Relaxed surfaces of Fe2CoP6 (P-1)

Miller indices refer to the conventional cell with roughly a = 5.6 Å, b = 5.6 Å, c = 8.4 Å, alpha = 90.0°, beta = 119.8°, gamma = 90.0°. A slab's termination, or an adsorbate's site, needn't be the most stable one. Unless it was free, the lattice is the bulk crystal's, which may come from another functional.

A (001) slab (4 Co, 8 Fe and 24 P atoms), relaxed in r2SCAN:
36
Lattice="5.6027 0 0 -0.0022 5.6158 0 0 0 27.1537" pbc="T T F"
P 3.561 0.429 7.257
P 4.854 3.241 7.295
Co 5.557 1.236 7.728
Fe 2.877 4.052 7.706
P 2.076 2.002 7.831
P 0.774 4.802 7.836
P 4.85 1.955 9.607
P 3.548 4.77 9.593
Fe 2.791 2.67 10.024
Fe 0.007 5.487 10.033
P 2.067 0.625 10.381
P 0.739 3.436 10.354
P 3.509 3.445 11.943
P 4.875 0.656 11.954
Fe 2.804 1.383 12.404
Co -0.001 4.187 12.387
P 0.74 2.112 12.785
P 2.085 4.938 12.785
P 3.515 2.129 14.368
P 4.86 4.954 14.369
Fe 2.799 0.068 14.75
Co -0.001 2.879 14.767
P 0.728 0.795 15.2
P 2.092 3.622 15.21
P 3.535 0.826 16.773
P 4.861 3.63 16.8
Fe 5.594 1.58 17.12
Fe 2.809 4.397 17.129
P 0.751 5.112 17.547
P 2.053 2.297 17.56
P 4.827 2.265 19.318
P 3.525 5.065 19.323
Co 0.046 0.214 19.426
Fe 2.724 3.014 19.447
P 2.042 1.022 19.897
P 0.747 3.825 19.859

A (10-2) slab (6 Co, 12 Fe and 36 P atoms), relaxed in r2SCAN with the first 20 atoms held:
54
Lattice="5.6027 0 0 0.0022 10.1315 0 0 0 25.8851" pbc="T T F"
P 0.719 4.257 10.767
P 3.526 8.543 11.094
Co 5.598 7.769 11.443
P 2.06 6.932 11.559
P 4.864 1.13 11.677
Fe 2.798 0.339 11.943
P 0.734 9.68 12.209
P 3.538 3.877 12.327
Co 0.001 3.041 12.443
P 2.072 2.267 12.792
P 4.88 6.552 13.119
Fe 2.812 5.737 13.31
P 0.708 4.889 13.553
P 3.534 9.328 13.722
Fe 5.601 8.512 13.955
P 2.064 7.696 14.189
P 4.888 2.004 14.357
Fe 2.784 1.155 14.6
P 0.716 0.34 14.791
P 3.524 4.626 15.118
P 3.606 2.395 7.148
Co 0.023 1.636 7.474
P 2.037 0.886 7.66
P 4.832 5.162 7.846
P 0.765 3.553 8.027
Fe 2.875 4.291 8.033
P 3.566 7.832 8.589
P 2.053 6.208 8.708
Co 5.535 6.963 8.78
P 4.881 0.371 9.035
Fe 2.817 9.702 9.313
P 0.742 8.894 9.408
P 3.534 3.148 9.713
Fe 5.594 2.338 9.93
P 2.048 1.529 10.175
P 4.835 5.865 10.463
Fe 2.772 5.091 10.633
Co 5.576 3.844 15.44
P 2.039 3.037 15.529
P 4.846 7.351 15.715
Fe 2.788 6.546 15.933
P 0.722 5.757 16.249
P 3.534 0.02 16.466
Co 0.016 9.303 16.575
P 2.114 8.479 16.86
Fe 2.717 1.91 17.203
P 4.828 2.686 17.3
P 0.777 1.069 17.362
P 3.517 5.376 17.826
Fe 0.033 4.645 17.956
P 1.997 3.744 18.12
P 4.845 8.048 18.276
Fe 2.834 7.302 18.5
P 0.794 6.547 18.791

A (10-3) slab (8 Co, 16 Fe and 48 P atoms), relaxed in r2SCAN with the first 36 atoms held:
72
Lattice="5.6027 0 0 0.0043 14.6135 0 0 0 26.636" pbc="T T F"
P 0.734 1.595 11.245
Fe 2.8 2.429 11.207
P 4.866 3.263 11.169
P 0.721 6.52 11.155
Fe 2.788 7.356 11.196
P 4.892 8.239 11.196
P 0.713 11.233 11.218
Fe 2.817 12.116 11.218
P 4.884 12.952 11.259
Co 0.003 4.889 12.431
P 3.534 0.841 12.602
P 2.075 4.049 12.554
P 3.54 5.725 12.551
P 3.528 10.549 12.65
P 2.068 13.757 12.602
Fe 5.605 14.606 12.602
P 2.063 8.873 12.653
Co 5.6 9.709 12.772
P 0.719 1.646 13.945
Fe 2.786 2.482 13.986
P 4.89 3.365 13.986
P 0.711 6.359 14.008
Fe 2.814 7.242 14.008
P 4.882 8.078 14.049
P 0.737 11.335 14.035
Fe 2.802 12.169 13.997
P 4.868 13.003 13.959
Co 0.001 0.015 15.221
P 3.538 0.851 15.341
P 2.077 13.789 15.344
P 2.06 4 15.443
P 3.526 5.676 15.44
P 2.066 8.884 15.392
Fe 5.603 9.732 15.392
P 3.536 10.581 15.392
Co 5.598 4.836 15.562
P 2.014 4.019 7.161
Co 5.582 4.824 7.214
P 3.554 5.639 7.163
P 0.744 6.517 8.311
P 4.841 3.173 8.379
Fe 2.73 2.445 8.54
Fe 2.859 7.25 8.484
P 4.809 8.137 8.484
P 0.761 1.545 8.611
P 2.059 8.948 9.629
P 3.525 0.768 9.72
P 2.06 4.038 9.825
Fe 5.603 4.881 9.806
P 3.545 5.72 9.819
Co 5.544 9.68 9.804
P 3.572 10.546 9.95
Co 0.047 0.02 9.993
P 2.013 13.761 10.041
P 4.821 13 16.545
P 0.791 1.6 16.6
Fe 2.867 12.154 16.647
Fe 2.743 2.442 16.688
P 4.858 8.126 16.748
P 0.741 6.462 16.838
Fe 2.802 7.302 16.751
P 0.764 11.411 16.878
P 4.849 3.182 16.996
Co 5.574 9.707 18.027
P 3.592 10.646 18.041
P 2.013 3.99 18.074
Fe 0.048 4.907 18.165
P 2.106 8.96 18.208
P 3.532 5.669 18.251
Fe 2.829 7.34 19.436
P 4.872 8.162 19.419
P 0.79 6.531 19.459
